Relaxed structures: P63/mmc Tm(10-10) on I4/mmm Sr3Ti2O7(001)

3 cells of Tm(10-10) on 4 of Sr3Ti2O7(001), with [0001] along [1-10]; the film is strained by +3.5% and +0.3% in the plane and −1.4% along its normal. The learned potential PET-MAD placed the film on the substrate, for up to three pairs of terminations. DFT then relaxed up to 6 Å on each side of the interface, with the rest of the substrate held and the rest of the film rigid, and the same atoms of each slab alone.

The interface (O56Sr24Ti16Tm24), relaxed in r2SCAN+rVV10:
120
Lattice="3.896 3.896 0 -7.7921 7.7921 0 0 0 44.8" pbc="T T F"
O -0.004 3.893 6.818
O 3.892 3.893 6.818
O -3.9 7.789 6.818
O -0.004 7.789 6.818
Sr -1.94 1.951 7.019
Sr -5.836 5.848 7.019
Sr -1.94 5.848 7.019
Sr -5.836 9.744 7.019
Ti -3.891 3.898 8.727
Ti 0.005 3.898 8.727
Ti -7.787 7.794 8.727
Ti -3.891 7.794 8.727
O -0.001 1.946 8.767
O -1.949 3.894 8.767
O 1.947 3.894 8.767
O -3.897 5.842 8.767
O -0.001 5.842 8.767
O -5.845 7.79 8.767
O -1.949 7.79 8.767
O -3.897 9.738 8.767
Sr -1.943 1.949 10.749
O -0.002 3.894 10.735
O 3.894 3.894 10.735
Sr -5.839 5.845 10.749
Sr -1.943 5.845 10.749
O -3.898 7.79 10.735
O -0.002 7.79 10.735
Sr -5.839 9.741 10.749
Ti 0 0 12.704
O 0 1.948 12.675
Ti -3.896 3.896 12.704
O -1.948 3.896 12.675
Ti 0 3.896 12.704
O 1.948 3.896 12.675
O -3.896 5.844 12.675
O 0 5.844 12.675
O -5.844 7.792 12.675
Ti -3.896 7.792 12.704
O -1.948 7.792 12.675
O -3.896 9.74 12.675
Sr -1.948 1.948 14.472
Sr 1.948 1.948 14.472
Sr -5.844 5.844 14.472
Sr -1.948 5.844 14.472
O 0 0 14.661
O -3.896 3.896 14.661
O 0 3.896 14.661
O -3.896 7.792 14.661
O -1.948 1.948 16.947
O 1.948 1.948 16.947
O -5.844 5.844 16.947
O -1.948 5.844 16.947
Sr 0 0 17.136
Sr -3.896 3.896 17.136
Sr 0 3.896 17.136
Sr -3.896 7.792 17.136
Ti -1.948 1.948 18.904
O 0 1.948 18.933
Ti 1.948 1.948 18.904
O -1.948 3.896 18.933
O 1.948 3.896 18.933
Ti -5.844 5.844 18.904
O -3.896 5.844 18.933
Ti -1.948 5.844 18.904
O 0 5.844 18.933
O -5.844 7.792 18.933
O -1.948 7.792 18.933
O -3.896 9.74 18.933
Sr 0 0 20.848
O -1.916 1.915 20.921
O 1.948 1.948 20.939
Sr -3.896 3.896 20.88
Sr -0.031 3.927 20.869
O -1.948 5.844 20.88
O -5.876 5.876 20.921
Sr -3.865 7.761 20.869
Ti 1.948 1.948 22.815
Ti -1.954 1.953 22.814
Ti -5.839 5.838 22.814
O 0.011 1.95 22.914
O -1.95 3.868 22.858
O 1.946 3.885 22.914
O -3.924 5.841 22.858
Ti -1.948 5.844 22.906
O 0.028 5.846 22.858
O -5.842 7.803 22.914
O -1.946 7.82 22.858
O -3.907 9.737 22.914
Sr 3.896 3.895 24.524
Sr -0.039 3.934 24.619
Sr -3.858 7.753 24.619
Sr -3.896 3.896 24.683
O -1.948 5.844 24.728
O 1.987 5.804 24.979
O -1.988 9.778 24.979
O 1.948 1.948 25.106
Tm 2.236 5.554 27.043
Tm -2.238 10.028 27.043
Tm 1.947 1.947 27.212
Tm -0.525 4.418 28.501
Tm -3.375 7.268 28.502
Tm -0.001 7.79 28.5
Tm 3.895 3.894 29.898
Tm 1.51 6.279 30.482
Tm -1.513 9.301 30.482
Tm -1.95 5.842 31.163
Tm 0.699 3.193 31.287
Tm -4.599 8.491 31.287
Tm 2.596 5.192 33.289
Tm -0.001 7.789 33.289
Tm -2.599 10.387 33.289
Tm 1.946 1.946 34.325
Tm -0.651 4.543 34.325
Tm -3.248 7.141 34.325
Tm 3.893 3.895 36.325
Tm 1.296 6.493 36.325
Tm -1.301 9.09 36.325
Tm 0.651 3.246 37.394
Tm -1.946 5.843 37.394
Tm -4.544 8.44 37.394

The strained slab of P63/mmc Tm(10-10) alone (Tm24), relaxed in r2SCAN+rVV10:
24
Lattice="3.896 3.896 0 -7.7921 7.7921 0 0 0 24" pbc="T T F"
Tm 2.588 5.19 7.111
Tm -0.009 7.787 7.111
Tm -2.607 10.385 7.111
Tm 1.938 1.944 8.149
Tm -0.659 4.541 8.149
Tm -3.256 7.138 8.149
Tm 3.887 3.891 9.992
Tm 1.289 6.489 9.992
Tm -1.308 9.086 9.992
Tm 0.64 3.242 11.031
Tm -1.958 5.84 11.031
Tm -4.555 8.437 11.031
Tm 2.587 5.191 13.102
Tm -0.011 7.789 13.102
Tm -2.608 10.386 13.102
Tm 1.937 1.946 14.139
Tm -0.66 4.543 14.139
Tm -3.258 7.14 14.139
Tm 3.884 3.895 16.138
Tm 1.287 6.492 16.138
Tm -1.311 9.089 16.138
Tm 0.642 3.245 17.207
Tm -1.956 5.842 17.207
Tm -4.553 8.44 17.207
